Relaxed structures: Ru(0001) on LiCl(001) (rock salt structure)

The metal film is strained to fit the substrate, and the learned potential PET-MAD placed it. DFT then relaxed the substrate's upper half and the film's two nearest planes, with the rest of the film rigid.

The substrate's slab alone (24 Cl and 24 Li atoms), relaxed in r2SCAN+rVV10:
48
Lattice="3.592 7.184 0 -7.184 7.184 0 0 0 27.9291" pbc="T T F"
Cl -1.797 5.385 5.5
Cl 1.795 5.385 5.5
Cl -5.389 8.977 5.5
Cl -1.797 8.977 5.5
Cl 1.795 8.977 5.5
Cl -1.797 12.569 5.5
Li -0.002 3.589 5.667
Li -3.594 7.181 5.667
Li -0.002 7.181 5.667
Li 3.59 7.181 5.667
Li -3.594 10.773 5.667
Li -0.002 10.773 5.667
Cl 0 0 8.105
Li -1.796 1.796 8.105
Cl -3.592 3.592 8.105
Cl 0 3.592 8.105
Li -5.388 5.388 8.105
Li -1.796 5.388 8.105
Li 1.796 5.388 8.105
Cl -3.592 7.184 8.105
Cl 0 7.184 8.105
Li -5.388 8.98 8.105
Li -1.796 8.98 8.105
Cl -3.592 10.776 8.105
Cl -1.802 5.384 10.638
Cl 1.79 5.384 10.638
Cl -5.394 8.976 10.638
Cl -1.802 8.976 10.638
Cl 1.79 8.976 10.638
Cl -1.802 12.568 10.638
Li -0.006 3.588 10.696
Li -3.598 7.18 10.696
Li -0.006 7.18 10.696
Li 3.586 7.18 10.696
Li -3.598 10.772 10.696
Li -0.006 10.772 10.696
Li -1.8 5.385 13.073
Li 1.792 5.385 13.073
Li -5.392 8.977 13.073
Li -1.8 8.977 13.073
Li 1.792 8.977 13.073
Li -1.8 12.569 13.073
Cl -0.007 3.587 13.239
Cl -3.599 7.179 13.239
Cl -0.007 7.179 13.239
Cl 3.585 7.179 13.239
Cl -3.599 10.771 13.239
Cl -0.007 10.771 13.239

The strained film alone (48 Ru atoms), relaxed in r2SCAN+rVV10:
48
Lattice="3.592 7.184 0 -7.184 7.184 0 0 0 27.9291" pbc="T T F"
Ru -0.878 1.892 15.588
Ru -2.375 4.286 15.588
Ru 0.319 4.286 15.588
Ru -6.565 6.681 15.588
Ru -3.871 6.681 15.588
Ru -1.177 6.681 15.588
Ru 1.517 6.681 15.588
Ru -5.368 9.076 15.588
Ru -2.674 9.076 15.588
Ru 0.02 9.076 15.588
Ru -4.171 11.47 15.588
Ru -1.477 11.47 15.588
Ru -2.242 2.704 17.625
Ru 0.452 2.704 17.625
Ru -3.739 5.099 17.625
Ru -1.045 5.099 17.625
Ru 1.649 5.099 17.625
Ru -5.236 7.493 17.625
Ru -2.542 7.493 17.625
Ru 0.152 7.493 17.625
Ru 2.846 7.493 17.625
Ru -4.038 9.888 17.625
Ru -1.344 9.888 17.625
Ru -2.841 12.283 17.625
Ru -0.881 1.89 19.732
Ru -2.377 4.284 19.732
Ru 0.317 4.284 19.732
Ru -6.568 6.679 19.732
Ru -3.874 6.679 19.732
Ru -1.18 6.679 19.732
Ru 1.514 6.679 19.732
Ru -5.371 9.074 19.732
Ru -2.677 9.074 19.732
Ru 0.017 9.074 19.732
Ru -4.173 11.468 19.732
Ru -1.479 11.468 19.732
Ru -2.278 2.688 21.86
Ru 0.416 2.688 21.86
Ru -3.774 5.083 21.86
Ru -1.08 5.083 21.86
Ru 1.614 5.083 21.86
Ru -5.271 7.477 21.86
Ru -2.577 7.477 21.86
Ru 0.117 7.477 21.86
Ru 2.811 7.477 21.86
Ru -4.074 9.872 21.86
Ru -1.38 9.872 21.86
Ru -2.876 12.267 21.86
